Relaxed structures: I-42d ZnSnSb2(110) on C2/m Ga4GeO8(001)

1 cell of ZnSnSb2(110) on 3 of Ga4GeO8(001), with [1-1-1] along [1-30]; the film is strained by +1.5% and −3.4% in the plane and +1.3% along its normal. The learned potential PET-MAD placed the film on the substrate, for up to three pairs of terminations. DFT then relaxed up to 6 Å on each side of the interface, with the rest of the substrate held and the rest of the film rigid, and the same atoms of each slab alone.

The interface (36 Ga, 9 Ge, 72 O, 20 Sb, 10 Sn and 10 Zn atoms), relaxed in r2SCAN+rVV10:
157
Lattice="4.5107 6.0915 0 -4.5107 6.0915 0 0 0 57.6" pbc="T T F"
O -3.005 7.392 6.597
O 0.003 7.392 6.597
O 3.01 7.392 6.597
O -1.503 4.704 7.302
O 1.504 4.704 7.302
O 0.001 10.795 7.302
Ga -3.006 5.843 7.509
Ga 0.001 5.843 7.509
Ga 3.008 5.843 7.509
Ga -1.503 2.783 7.622
Ga 1.504 2.783 7.622
Ga 0.001 8.874 7.622
O 0 2.647 8.683
O -1.503 8.739 8.683
O 1.504 8.739 8.683
O -3.008 6.479 9.355
O -0.001 6.479 9.355
O 3.007 6.479 9.355
Ge 0 1.395 10.103
Ge -1.504 7.487 10.103
Ge 1.503 7.487 10.103
O -1.504 2.438 10.712
O 1.503 2.438 10.712
O 0 8.529 10.712
O 0 0.586 11.764
O -1.504 6.678 11.764
O 1.504 6.678 11.764
Ga -1.504 3.35 12.27
Ga 1.504 3.35 12.27
Ga 0 9.441 12.27
O -3.007 4.364 12.449
O 0 4.364 12.449
O 3.007 4.364 12.449
Ga -3.007 6.259 12.881
Ga 0 6.259 12.881
Ga 3.007 6.259 12.881
O -1.504 2.085 13.655
O 1.504 2.085 13.655
O 0 8.177 13.655
O -1.504 6.044 14.239
O 1.504 6.044 14.239
O 0 12.135 14.239
Ga 0 1.87 15.013
Ga -1.504 7.962 15.013
Ga 1.504 7.962 15.013
O 0 3.765 15.445
O -1.504 9.857 15.445
O 1.504 9.857 15.445
Ga -1.504 4.779 15.624
Ga 1.504 4.779 15.624
Ga 0 10.871 15.624
O -3.007 7.543 16.13
O 0 7.543 16.13
O 3.007 7.543 16.13
O -1.504 5.65 17.25
O 1.504 5.65 17.25
O 0 11.741 17.25
Ge -3.007 6.771 17.791
Ge 0 6.771 17.791
Ge 3.007 6.771 17.791
O 0 1.8 18.332
O -1.504 7.892 18.332
O 1.504 7.892 18.332
O -3.007 5.998 19.452
O 0 5.998 19.452
O 3.007 5.998 19.452
Ga 0 2.67 19.958
Ga -1.504 8.762 19.958
Ga 1.504 8.762 19.958
O -1.504 3.685 20.137
O 1.504 3.685 20.137
O 0 9.776 20.137
Ga -1.504 5.58 20.569
Ga 1.504 5.58 20.569
Ga 0 11.671 20.569
O 0 1.406 21.343
O -1.504 7.498 21.343
O 1.504 7.498 21.343
O -3.007 5.365 21.927
O 0 5.364 21.927
O 3.007 5.364 21.927
Ga -3.007 7.283 22.701
Ga 0 7.283 22.701
Ga 3.007 7.283 22.701
O -1.504 3.086 23.133
O 1.504 3.086 23.133
O 0 9.178 23.133
Ga -3.007 4.1 23.312
Ga 0 4.1 23.312
Ga 3.007 4.1 23.312
O 0.004 0.752 23.799
O -1.508 6.839 23.805
O 1.502 6.855 23.79
O 0.003 4.962 24.943
O 3.005 4.958 24.946
O -3.012 4.961 24.953
Ge 1.493 6.11 25.442
Ge -4.506 6.093 25.471
Ge -1.506 6.096 25.487
O 3.021 7.204 25.942
O -3.007 7.201 26.017
O -0.025 7.213 25.967
O 1.498 5.43 27.146
O -1.498 5.315 27.189
O -0.007 11.454 27.199
Ga -1.516 2.077 27.5
Ga 1.483 2.081 27.611
Ga -0.003 8.161 27.568
O 1.497 9.165 27.593
O -0.024 3.105 27.691
O -1.505 9.217 27.713
Ga 2.963 5.041 28.213
Ga -3.006 5.115 28.297
Ga 0.034 5.13 28.287
O -0.115 6.942 28.945
O -2.979 6.94 28.998
O 3.091 6.942 28.954
Zn -1.525 7.558 30.166
Sb 1.34 4.051 30.445
Sn -0.887 2.118 30.524
Sb 1.137 9.693 30.499
Sb -0.892 6.883 32.596
Zn 1.262 5.363 32.684
Sn -3.149 5.226 32.773
Sb 3.498 6.742 32.899
Sb 1.108 3.85 34.823
Zn -0.994 2.271 34.965
Sn -1.047 8.399 34.962
Sb 1.363 9.846 35.135
Sb 3.617 6.849 37.093
Zn -3.264 5.327 37.212
Sn 1.245 5.329 37.212
Sb -1.126 6.85 37.326
Sb 1.128 9.896 39.347
Sn -1.011 2.282 39.461
Zn -1.012 8.375 39.461
Sb 1.361 3.804 39.578
Sb -0.894 6.849 41.596
Sn -3.266 5.329 41.715
Zn 1.247 5.327 41.715
Sb 3.384 6.85 41.829
Sb 1.128 3.804 43.85
Zn -1.011 2.284 43.964
Sn -1.011 8.374 43.964
Sb 1.361 9.895 44.082
Sb 3.617 6.849 46.099
Zn -3.264 5.327 46.218
Sn 1.245 5.329 46.218
Sb -1.124 6.861 46.352
Sb 1.099 9.853 48.315
Sn -1.009 2.293 48.476
Sb 1.381 3.79 48.562
Zn -1.014 8.264 48.615
Sn -3.197 5.748 50.24
Zn 1.161 5.804 50.209
Sb 3.431 7.037 50.959
Sb -0.941 7.119 51.003

The strained slab of I-42d ZnSnSb2(110) alone (20 Sb, 10 Sn and 10 Zn atoms), relaxed in r2SCAN+rVV10:
40
Lattice="4.5107 6.0915 0 -4.5107 6.0915 0 0 0 34.56" pbc="T T F"
Sb 1.316 4.059 6.855
Sb 1.163 10.085 6.928
Sn -0.94 2.708 7.643
Zn -1.083 8.856 7.68
Zn 1.192 5.184 9.262
Sb -0.891 6.833 9.31
Sn -3.28 5.338 9.402
Sb 3.316 6.782 9.55
Sb 1.123 3.793 11.512
Zn -1.036 2.285 11.677
Sn -1.022 8.346 11.664
Sb 1.334 9.894 11.761
Sb 3.601 6.823 13.781
Zn -3.28 5.301 13.9
Sn 1.229 5.303 13.9
Sb -1.143 6.824 14.014
Sb 1.112 9.869 16.035
Sn -1.027 2.256 16.148
Zn -1.028 8.349 16.149
Sb 1.344 3.777 16.266
Sb -0.91 6.823 18.284
Sn -3.282 5.303 18.403
Zn 1.23 5.301 18.403
Sb 3.368 6.824 18.517
Sb 1.112 3.778 20.538
Zn -1.028 2.258 20.652
Sn -1.027 8.348 20.651
Sb 1.345 9.869 20.769
Sb 3.601 6.823 22.787
Zn -3.28 5.301 22.906
Sn 1.229 5.303 22.906
Sb -1.14 6.834 23.04
Sb 1.083 9.827 25.003
Sn -1.025 2.267 25.164
Sb 1.365 3.764 25.25
Zn -1.03 8.238 25.302
Sn -3.213 5.722 26.928
Zn 1.145 5.778 26.897
Sb 3.415 7.011 27.647
Sb -0.958 7.093 27.691
